Relaxed structures: Fm-3m BaO(100) on P-3m1 Ba3MgNb2O9(01-11)

3 cells of BaO(100) on 1 of Ba3MgNb2O9(01-11), with [001] along [2-1-10]; the film is strained by +4.6% and +4.5% in the plane and −2.5% along its normal. The learned potential PET-MAD placed the film on the substrate, for up to three pairs of terminations. DFT then relaxed up to 6 Å on each side of the interface, with the rest of the substrate held and the rest of the film rigid, and the same atoms of each slab alone.

The interface (36 Ba, 5 Mg, 10 Nb and 66 O atoms), relaxed in r2SCAN+rVV10:
117
Lattice="5.7618 0 0 2.8809 8.655 0 0 0 50.4" pbc="T T F"
O 5.761 8.629 6.922
Ba 2.885 2.678 7.098
O 5.761 2.832 7.058
O 2.881 5.715 7.068
Ba 5.766 5.959 7.091
Ba 2.886 8.606 7.127
O 1.397 1.469 9.049
O 4.365 1.47 9.049
Nb 5.764 2.818 8.984
O 4.331 4.281 9.036
O 7.187 4.285 9.035
Nb 2.883 5.786 9.044
O 4.286 7.128 9.037
O 7.24 7.128 9.038
Mg 5.763 8.635 9.021
O 2.881 5.702 11.015
Ba 2.884 2.869 11.117
O 5.762 2.853 11.099
Ba 5.764 5.744 11.107
Ba 2.882 8.611 11.098
O 5.761 8.639 11.165
O 1.441 1.414 13.135
O 4.321 1.414 13.135
O 4.36 4.245 13.125
O 7.163 4.245 13.125
Mg 2.881 5.741 13.135
O 4.36 7.238 13.146
O 7.163 7.238 13.146
Nb 5.762 8.554 13.084
Nb 5.762 2.929 13.187
O 5.762 2.845 15.108
Ba 2.881 2.86 15.173
Ba 5.762 5.746 15.175
O 2.881 5.761 15.24
Ba 2.881 8.63 15.174
O 5.762 8.63 15.174
O 1.48 1.368 17.202
O 4.282 1.368 17.202
Mg 5.762 2.865 17.212
O 1.479 4.361 17.223
O 4.282 4.361 17.223
Nb 2.881 5.677 17.161
O 4.321 7.192 17.212
O 7.202 7.192 17.212
Nb 2.881 0.052 17.264
O 5.762 8.623 19.185
Ba 2.881 2.869 19.252
O 5.762 2.884 19.317
O 2.881 5.754 19.251
Ba 5.762 5.754 19.251
Ba 2.881 8.638 19.25
Nb 5.762 2.803 21.235
O 1.399 1.488 21.299
O 4.363 1.487 21.299
O 1.439 4.313 21.292
O 4.323 4.313 21.292
Nb 2.881 5.827 21.349
O 4.281 7.143 21.286
O 7.243 7.143 21.286
Mg 5.762 8.645 21.303
Ba 2.881 2.869 23.318
O 5.762 2.874 23.336
O 2.881 5.736 23.267
Ba 5.762 5.774 23.334
Ba 2.881 8.636 23.323
O 2.881 0.028 23.407
O 1.429 1.443 25.375
O 4.335 1.443 25.374
Nb 5.762 2.931 25.409
O 4.37 4.256 25.366
O 7.156 4.255 25.366
Mg 2.881 5.752 25.436
O 4.363 7.26 25.378
O 7.163 7.261 25.377
Nb 5.762 8.584 25.358
Ba 2.881 2.946 27.332
Ba 5.763 5.774 27.337
Ba 2.882 8.56 27.328
O 2.882 0.045 27.382
O 5.761 2.857 27.38
O 2.88 5.751 27.525
Ba 2.89 0.008 30.077
O 5.743 0.045 30.063
O 2.842 2.82 30.065
Ba 5.779 2.864 30.091
Ba 2.887 5.763 30.061
O 5.749 5.753 30.059
Ba 2.886 2.877 32.745
O 5.767 2.877 32.745
O 2.886 5.762 32.745
Ba 5.767 5.762 32.745
Ba 2.886 8.647 32.745
O 5.767 8.647 32.745
O 2.886 2.877 35.435
Ba 5.767 2.877 35.435
Ba 2.886 5.762 35.435
O 5.767 5.762 35.435
O 2.886 8.647 35.435
Ba 5.767 8.647 35.435
Ba 2.886 2.877 38.125
O 5.767 2.877 38.125
O 2.886 5.762 38.125
Ba 5.767 5.762 38.125
Ba 2.886 8.647 38.125
O 5.767 8.647 38.125
Ba 2.929 0.052 40.832
Ba 5.81 2.938 40.832
Ba 2.929 5.822 40.832
O 2.852 2.842 40.875
O 5.733 5.727 40.875
O 8.614 8.612 40.875
O 5.52 2.612 43.345
O 2.639 5.497 43.345
O 5.52 8.382 43.345
Ba 0.062 0.051 43.472
Ba 2.943 2.937 43.472
Ba 5.824 5.822 43.472

The strained slab of Fm-3m BaO(100) alone (21 Ba and 21 O atoms), relaxed in r2SCAN+rVV10:
42
Lattice="5.7618 0 0 2.8809 8.655 0 0 0 30.24" pbc="T T F"
Ba 5.701 0.051 7.105
Ba 2.949 2.924 7.106
Ba 5.852 5.817 7.101
O 5.582 2.643 7.219
O 2.71 5.521 7.219
O 5.916 8.419 7.214
Ba 2.884 0.034 9.739
O 2.869 2.858 9.686
Ba 5.808 2.924 9.738
O 5.747 5.747 9.683
Ba 2.927 5.803 9.736
O 2.916 8.631 9.68
Ba 2.898 2.877 12.435
O 5.779 2.877 12.435
O 2.898 5.762 12.435
Ba 5.779 5.762 12.435
Ba 2.898 8.647 12.435
O 5.779 8.647 12.435
O 2.898 2.877 15.125
Ba 5.779 2.877 15.125
Ba 2.898 5.762 15.125
O 5.779 5.762 15.125
O 2.898 8.647 15.125
Ba 5.779 8.647 15.125
Ba 2.898 2.877 17.814
O 5.779 2.877 17.814
O 2.898 5.762 17.814
Ba 5.779 5.762 17.814
Ba 2.898 8.647 17.814
O 5.779 8.647 17.814
Ba 2.94 0.052 20.522
Ba 5.821 2.937 20.522
Ba 2.94 5.822 20.522
O 2.864 2.841 20.565
O 5.745 5.726 20.565
O 8.626 8.611 20.565
O 5.532 2.612 23.035
O 2.651 5.497 23.035
O 5.532 8.382 23.035
Ba 0.074 0.051 23.162
Ba 2.955 2.936 23.162
Ba 5.836 5.821 23.162
